Computed properties of Cs2K2HfSe4 (C222)

Cs2K2HfSe4 was derived from Cs2Ag2HfSe4 (C222; itself a constructed crystal) by replacing Ag by K.

r2SCAN: meta-GGA DFT (VASP), gave the structure
HSE06: hybrid DFT (VASP), at the r2SCAN geometry
PBEsol: plane-wave DFT (VASP), relaxed for itself

Computing times, on virtual CPUs of a shared Intel Xeon server
Method | k-points | One run
r2SCAN (VASP) | 5×5×4 | 6.4 min on 2 CPUs
PBEsol (VASP) | 5×5×4 | 6.3 min on 1 CPU
SCAN (VASP) | 5×5×4 | 3.8 min on 6 CPUs
DD-RSH-CAM (VASP) | 3×3×3 | 5.4 min on 16 CPUs
HSE06 (VASP) | 3×3×3 | 5 min on 16 CPUs
One run is the wall time to compute the 9-atom cell from scratch, at fixed geometry with those k-points, plus any analysis of its bands, orbitals and charges, which differs between methods. One run of DD-RSH-CAM (VASP) leaves out the run for its permittivity.

A machine-learned potential finds that this structure, once disturbed, distorts and gains at least 33 meV per atom.

data_Cs2K2HfSe4
_symmetry_space_group_name_H-M 'C222'
_symmetry_Int_Tables_number 21
_cell_length_a 7.579
_cell_length_b 14.893
_cell_length_c 7.843
_cell_angle_alpha 90
_cell_angle_beta 90
_cell_angle_gamma 90
loop_
_atom_site_label
_atom_site_fract_x
_atom_site_fract_y
_atom_site_fract_z
Se1 0.1838 0.6021 0.1834
K1 0 0 0
K2 0 0.5 0.5
Cs1 0.25 0.25 0.1882
Hf1 0 0.5 0

Property | r2SCAN | HSE06 | PBEsol
Band gap (eV) | 2.84 | 3.17 | 2.38
Formation energy (eV/atom) | −1.457 | n/a | −1.211
Volume per atom (Å³) | 49.18 | n/a | 47.74
Harmonic-mean electron mass (m_e) | 0.521 | n/a | 0.483
Mean electronic permittivity | n/a | n/a | 2.98
Highest TO phonon at Γ (cm⁻¹) | n/a | n/a | 240

In r2SCAN the gap is direct; the valence edge is mainly Se p; the conduction edge is mainly Se s and Cs s. The hybrid DD-RSH-CAM in the program VASP disagrees on the band gap, giving 4.57 eV. Local-orbital LDA in the program SIESTA disagrees on the volume per atom, giving 42.65 Å³. LMBJ in the program VASP has no result, as it failed a test of convergence.

At 0 K, r2SCAN finds a vibration that is very soft or unstable.